Relaxed surfaces of Sc2SeB2 (R-3m)

Miller indices refer to the conventional cell with roughly a = 3.3 Å, c = 21.4 Å. A slab's termination, or an adsorbate's site, needn't be the most stable one. Unless it was free, the lattice is the bulk crystal's, which may come from another functional.

A (01-15) slab (12 B, 12 Sc and 6 Se atoms), relaxed in r2SCAN:
30
Lattice="3.3501 0 0 1.6751 8.5586 0 0 0 27.5655" pbc="T T F"
Se 3.35 7.053 7.356
Sc 1.675 4.727 7.553
B 3.35 2.957 7.796
Sc 3.35 0.49 8.08
B 1.675 2.368 8.365
B 1.675 1.316 9.887
Sc 3.35 3.235 10.082
Se 1.675 5.355 10.103
Sc 3.35 7.391 10.385
B 3.35 0.637 10.578
B 1.675 8.252 12.238
Sc 1.675 1.534 12.346
Se 3.35 3.66 12.619
Sc 1.675 5.737 12.82
B 3.35 7.57 12.926
B 3.35 6.631 14.639
Sc 1.675 8.465 14.745
Se 1.675 1.983 14.946
Sc 3.35 4.109 15.22
B 1.675 5.95 15.327
B 1.675 5.006 16.987
Sc 3.35 6.811 17.181
Se 3.35 0.288 17.462
Sc 1.675 2.408 17.483
B 3.35 4.327 17.678
B 3.35 3.275 19.2
Sc 1.675 5.153 19.486
B 1.675 2.686 19.769
Sc 3.35 0.916 20.013
Se 3.35 7.149 20.209

A (0001) slab (8 B, 8 Sc and 4 Se atoms), relaxed in r2SCAN:
20
Lattice="3.3501 0 0 0 5.8026 0 0 0 29.0235" pbc="T T F"
Se 0 5.79 7.488
Sc 1.675 0.879 9.279
Sc 0 3.959 9.332
B 0 1.938 10.899
B 1.675 4.824 10.923
B 1.675 2.892 10.974
B 0 0.003 11.085
Sc 0 3.864 12.644
Sc 1.675 0.963 12.66
Se 0 1.942 14.51
Se 1.675 4.828 14.514
Sc 0 0.004 16.364
Sc 1.675 2.906 16.38
B 1.675 0.965 17.938
B 0 3.878 18.049
B 0 1.945 18.1
B 1.675 4.831 18.124
Sc 0 0.088 19.745
Sc 1.675 2.811 19.691
Se 1.675 0.98 21.535

A (0 1 -1 11) slab (14 B, 14 Sc and 7 Se atoms), relaxed in r2SCAN:
35
Lattice="3.3501 0 0 1.6751 12.7686 0 0 0 25.7093" pbc="T T F"
Se 3.35 2.394 7.025
Sc 3.35 4.895 7.666
B 3.35 7.323 8.175
B 1.675 6.549 8.478
Sc 1.675 9.058 8.546
Sc 1.675 2.53 9.045
Se 3.35 11.276 9.197
B 1.675 4.989 9.53
B 3.35 4.179 10.044
Sc 3.35 6.742 10.383
Sc 3.35 0.024 10.654
B 3.35 2.596 11.053
Se 1.675 8.734 11.155
B 1.675 1.742 11.487
Sc 1.675 4.288 11.937
Sc 3.35 10.523 12.201
B 1.675 0.259 12.643
Se 3.35 6.2 12.855
B 1.675 12.141 13.066
Sc 3.35 1.877 13.508
Sc 1.675 8.111 13.773
B 1.675 10.657 14.223
Se 1.675 3.665 14.554
B 3.35 9.803 14.656
Sc 3.35 12.375 15.055
Sc 3.35 5.658 15.326
B 3.35 8.221 15.665
B 1.675 7.411 16.179
Se 3.35 1.123 16.512
Sc 1.675 9.869 16.664
Sc 1.675 3.341 17.163
B 1.675 5.85 17.231
B 3.35 5.076 17.534
Sc 3.35 7.504 18.043
Se 3.35 10.005 18.684

A (01-18) slab (24 B, 24 Sc and 12 Se atoms), relaxed in r2SCAN:
60
Lattice="6.7002 0 0 0 10.475 0 0 0 26.6354" pbc="T T F"
Se 0 0.565 7.055
Sc 1.609 2.115 8.28
Sc 5.092 2.115 8.28
B 1.672 4.508 8.539
B 5.029 4.508 8.539
Sc 0 6.278 8.68
Sc 3.35 6.251 8.688
B 0 3.804 8.975
B 3.35 3.785 8.958
Se 1.698 8.443 9.037
Se 5.002 8.443 9.037
Sc 0 10.3 9.988
B 3.35 2.352 10.136
Sc 3.35 10.26 10.135
B 0 2.405 10.224
B 1.666 1.572 10.708
B 5.035 1.572 10.708
Sc 1.676 4.231 10.799
Sc 5.024 4.231 10.799
Se 0 6.283 11.309
Se 3.35 6.273 11.327
Sc 1.674 8.192 12.025
Sc 5.026 8.192 12.025
B 1.665 0.265 12.076
B 5.035 0.265 12.076
Sc 3.35 2.02 12.625
B 0 9.933 12.595
B 3.35 9.929 12.607
Sc 0 2.031 12.65
Se 1.682 4.046 13.318
Se 5.019 4.046 13.318
Sc 0 6.062 13.985
Sc 3.35 6.072 14.01
B 0 8.635 14.04
B 3.35 8.639 14.028
B 1.665 7.828 14.559
B 5.035 7.828 14.559
Sc 1.674 10.376 14.611
Sc 5.026 10.376 14.611
Se 0 1.81 15.326
Se 3.35 1.82 15.308
Sc 1.676 3.862 15.837
Sc 5.024 3.862 15.837
B 1.666 6.521 15.927
B 5.035 6.521 15.927
B 0 5.688 16.411
B 3.35 5.741 16.499
Sc 3.35 8.308 16.501
Sc 0 8.268 16.648
Se 1.698 10.124 17.599
Se 5.002 10.124 17.599
B 0 4.289 17.66
B 3.35 4.308 17.677
Sc 3.35 1.842 17.948
Sc 0 1.815 17.956
B 1.672 3.585 18.096
B 5.029 3.585 18.096
Sc 1.609 5.978 18.356
Sc 5.092 5.978 18.356
Se 0 7.528 19.58
